Relaxed structures from a DFT study of Ru(Me-amd)(CO) adsorbed on Al-terminated RuAl(100)

They can include metastable forms and reference structures, such as a clean host or a free molecule. Learned potentials proposed many of the starting structures, and made any amorphous part.

A slab (Al48C5H9N2ORu37), relaxed in rev-vdW-DF2 with the first 48 atoms held:
102
Lattice="10.7907 0 0 -4.1503 9.9606 0 0 0 27.5" pbc="T T F"
Al 0 0 6
Al 4.15 0.83 6
Al 8.3 1.66 6
Al 1.66 2.49 6
Al 5.81 3.32 6
Al -0.83 4.15 6
Al 3.32 4.98 6
Al 7.471 5.81 6
Al 0.83 6.64 6
Al 4.98 7.471 6
Al -1.66 8.3 6
Al 2.49 9.131 6
Ru 2.075 0.415 7.496
Ru 6.225 1.245 7.496
Ru -0.415 2.075 7.496
Ru 3.735 2.905 7.496
Ru 7.886 3.735 7.496
Ru 1.245 4.565 7.496
Ru 5.395 5.395 7.496
Ru -1.245 6.225 7.496
Ru 2.905 7.056 7.496
Ru 7.055 7.886 7.496
Ru 0.415 8.716 7.496
Ru 4.565 9.546 7.496
Al 0 0 8.993
Al 4.15 0.83 8.993
Al 8.3 1.66 8.993
Al 1.66 2.49 8.993
Al 5.81 3.32 8.993
Al -0.83 4.15 8.993
Al 3.32 4.98 8.993
Al 7.471 5.81 8.993
Al 0.83 6.64 8.993
Al 4.98 7.471 8.993
Al -1.66 8.3 8.993
Al 2.49 9.131 8.993
Ru 2.075 0.415 10.489
Ru 6.225 1.245 10.489
Ru -0.415 2.075 10.489
Ru 3.735 2.905 10.489
Ru 7.886 3.735 10.489
Ru 1.245 4.565 10.489
Ru 5.395 5.395 10.489
Ru -1.245 6.225 10.489
Ru 2.905 7.056 10.489
Ru 7.055 7.886 10.489
Ru 0.415 8.716 10.489
Ru 4.565 9.546 10.489
Al 4.161 0.832 11.99
Al 8.299 1.654 11.967
Al 1.66 2.501 11.976
Al 5.806 3.307 11.972
Al -0.825 4.154 11.967
Al 3.317 4.972 11.972
Al 7.481 5.819 11.972
Al 0.83 6.653 11.989
Al 4.987 7.476 11.972
Al -1.658 8.29 11.99
Al 2.479 9.126 11.989
Al 6.63 9.956 11.976
Ru 2.093 0.403 13.491
Ru 6.226 1.214 13.534
Ru -0.413 2.074 13.522
Ru 3.733 2.894 13.538
Ru 7.885 3.735 13.507
Ru 1.239 4.6 13.546
Ru 5.406 5.388 13.514
Ru -1.217 6.237 13.533
Ru 2.904 7.056 13.505
Ru 7.065 7.892 13.538
Ru 0.41 8.719 13.503
Ru 4.53 9.537 13.547
Al 8.293 1.662 14.775
Al 1.66 2.495 14.785
Al 5.815 3.298 14.787
Al -0.835 4.157 14.775
Al 3.324 4.994 14.784
Al 7.493 5.814 14.787
Al 4.969 7.462 14.784
Al 6.636 9.958 14.785
Al 4.161 0.874 14.975
Al 0.862 6.706 14.989
Al -1.696 8.274 14.974
Al 2.442 9.074 14.99
Ru -0.004 8.994 16.519
N 0.987 6.895 16.929
N 2.317 8.88 16.93
H 7.556 0.709 17.063
H -0.267 5.216 17.058
C -1.29 9.852 17.52
C 1.517 7.977 17.64
C 0.265 5.902 17.736
C 2.964 9.922 17.74
O 1.977 0.479 18.043
H 0.961 5.291 18.338
H 3.787 9.505 18.346
H 6.403 0.495 18.389
H -0.494 6.359 18.39
C 1.672 7.872 19.135
H 2.569 7.272 19.38
H 0.805 7.393 19.597
H 1.783 8.856 19.599

A slab (Al48C5H9N2ORu37), relaxed in rev-vdW-DF2 with the first 48 atoms held:
102
Lattice="10.7907 0 0 -4.1503 9.9606 0 0 0 27.5" pbc="T T F"
Al 0 0 6
Al 4.15 0.83 6
Al 8.3 1.66 6
Al 1.66 2.49 6
Al 5.81 3.32 6
Al -0.83 4.15 6
Al 3.32 4.98 6
Al 7.471 5.81 6
Al 0.83 6.64 6
Al 4.98 7.471 6
Al -1.66 8.3 6
Al 2.49 9.131 6
Ru 2.075 0.415 7.496
Ru 6.225 1.245 7.496
Ru -0.415 2.075 7.496
Ru 3.735 2.905 7.496
Ru 7.886 3.735 7.496
Ru 1.245 4.565 7.496
Ru 5.395 5.395 7.496
Ru -1.245 6.225 7.496
Ru 2.905 7.056 7.496
Ru 7.055 7.886 7.496
Ru 0.415 8.716 7.496
Ru 4.565 9.546 7.496
Al 0 0 8.993
Al 4.15 0.83 8.993
Al 8.3 1.66 8.993
Al 1.66 2.49 8.993
Al 5.81 3.32 8.993
Al -0.83 4.15 8.993
Al 3.32 4.98 8.993
Al 7.471 5.81 8.993
Al 0.83 6.64 8.993
Al 4.98 7.471 8.993
Al -1.66 8.3 8.993
Al 2.49 9.131 8.993
Ru 2.075 0.415 10.489
Ru 6.225 1.245 10.489
Ru -0.415 2.075 10.489
Ru 3.735 2.905 10.489
Ru 7.886 3.735 10.489
Ru 1.245 4.565 10.489
Ru 5.395 5.395 10.489
Ru -1.245 6.225 10.489
Ru 2.905 7.056 10.489
Ru 7.055 7.886 10.489
Ru 0.415 8.716 10.489
Ru 4.565 9.546 10.489
Al -0.01 0.025 11.994
Al 4.15 0.822 11.995
Al 8.304 1.66 11.99
Al 1.658 2.479 11.981
Al 5.817 3.31 11.981
Al -0.834 4.133 11.977
Al 3.314 4.96 11.975
Al 7.46 5.799 11.958
Al 0.861 6.643 11.966
Al 4.992 7.48 11.956
Al -1.668 8.337 11.974
Al 2.479 9.141 11.988
Ru -1.23 6.246 13.413
Ru 6.214 1.228 13.542
Ru 1.218 4.558 13.521
Ru 5.39 5.382 13.501
Ru 2.938 7.081 13.492
Ru 7.064 7.891 13.508
Ru 0.402 8.7 13.496
Ru 2.094 0.415 13.557
Ru -0.432 2.121 13.584
Ru 3.745 2.863 13.564
Ru 7.919 3.754 13.566
Ru 4.533 9.541 13.559
Al -0.004 0.013 14.784
Al 8.274 1.658 14.817
Al 1.659 2.498 14.799
Al 5.828 3.306 14.793
Al 3.305 4.978 14.763
Al 7.471 5.832 14.753
Al 0.927 6.605 14.814
Al 4.999 7.459 14.771
Al -1.71 8.273 14.927
Al 4.186 0.738 15.007
Al -0.826 4.272 14.998
Al 2.415 9.125 14.983
Ru 0.087 8.002 16.522
O -0.823 5.12 16.807
N 4.253 0.351 16.939
C -0.488 6.332 16.904
N 2.14 9.099 16.927
H 3.764 7.775 17.026
H 2.335 1.188 17.06
C 3.155 0.913 17.74
C 3.133 8.357 17.716
C 1.066 9.603 17.659
H 3.474 1.823 18.279
H 3.792 9.04 18.279
H 2.664 7.635 18.402
H 2.743 0.182 18.452
C 1.203 9.819 19.143
H 5.911 0.797 19.326
H 1.746 9.003 19.626
H 0.231 9.902 19.636

A slab (Al48C5H9N2ORu37), relaxed in rev-vdW-DF2 with the first 48 atoms held:
102
Lattice="10.7907 0 0 -4.1503 9.9606 0 0 0 27.5" pbc="T T F"
Al 0 0 6
Al 4.15 0.83 6
Al 8.3 1.66 6
Al 1.66 2.49 6
Al 5.81 3.32 6
Al -0.83 4.15 6
Al 3.32 4.98 6
Al 7.471 5.81 6
Al 0.83 6.64 6
Al 4.98 7.471 6
Al -1.66 8.3 6
Al 2.49 9.131 6
Ru 2.075 0.415 7.496
Ru 6.225 1.245 7.496
Ru -0.415 2.075 7.496
Ru 3.735 2.905 7.496
Ru 7.886 3.735 7.496
Ru 1.245 4.565 7.496
Ru 5.395 5.395 7.496
Ru -1.245 6.225 7.496
Ru 2.905 7.056 7.496
Ru 7.055 7.886 7.496
Ru 0.415 8.716 7.496
Ru 4.565 9.546 7.496
Al 0 0 8.993
Al 4.15 0.83 8.993
Al 8.3 1.66 8.993
Al 1.66 2.49 8.993
Al 5.81 3.32 8.993
Al -0.83 4.15 8.993
Al 3.32 4.98 8.993
Al 7.471 5.81 8.993
Al 0.83 6.64 8.993
Al 4.98 7.471 8.993
Al -1.66 8.3 8.993
Al 2.49 9.131 8.993
Ru 2.075 0.415 10.489
Ru 6.225 1.245 10.489
Ru -0.415 2.075 10.489
Ru 3.735 2.905 10.489
Ru 7.886 3.735 10.489
Ru 1.245 4.565 10.489
Ru 5.395 5.395 10.489
Ru -1.245 6.225 10.489
Ru 2.905 7.056 10.489
Ru 7.055 7.886 10.489
Ru 0.415 8.716 10.489
Ru 4.565 9.546 10.489
Al 0.01 0.005 11.976
Al 4.161 0.834 11.989
Al 8.298 1.671 11.99
Al 1.653 2.484 11.972
Al 5.811 3.308 11.989
Al -0.84 4.142 11.972
Al 3.323 4.989 11.972
Al 7.465 5.807 11.967
Al 0.834 6.654 11.972
Al 4.98 7.459 11.976
Al -1.658 8.307 11.967
Al 2.479 9.129 11.99
Ru 2.11 0.423 13.547
Ru 6.23 1.242 13.502
Ru -0.425 2.069 13.539
Ru 3.736 2.905 13.504
Ru 7.857 3.724 13.533
Ru 1.234 4.572 13.514
Ru 5.401 5.36 13.546
Ru -1.245 6.225 13.507
Ru 2.907 7.067 13.538
Ru 7.054 7.887 13.521
Ru 0.415 8.747 13.534
Ru 4.547 9.558 13.491
Al 0.004 0.002 14.786
Al 1.671 2.499 14.784
Al -0.853 4.146 14.787
Al 3.316 4.967 14.784
Al 7.476 5.804 14.775
Al 0.825 6.662 14.787
Al 4.981 7.465 14.785
Al -1.652 8.298 14.775
Al 4.198 0.886 14.99
Al 8.335 1.686 14.974
Al 5.778 3.255 14.989
Al 2.48 9.088 14.975
Ru 6.641 0.968 16.52
N 4.321 1.081 16.93
N 5.649 3.068 16.928
H 6.895 4.752 17.059
H -0.919 9.253 17.063
C 7.93 0.114 17.52
C 5.119 1.986 17.64
C 3.673 0.04 17.74
C 6.368 4.063 17.737
O 4.666 9.49 18.043
H 2.851 0.457 18.346
H 5.671 4.669 18.341
H 7.13 3.607 18.388
H 0.234 9.466 18.388
C 4.964 2.089 19.135
H 4.06 2.68 19.38
H 4.863 1.105 19.598
H 5.825 2.578 19.597
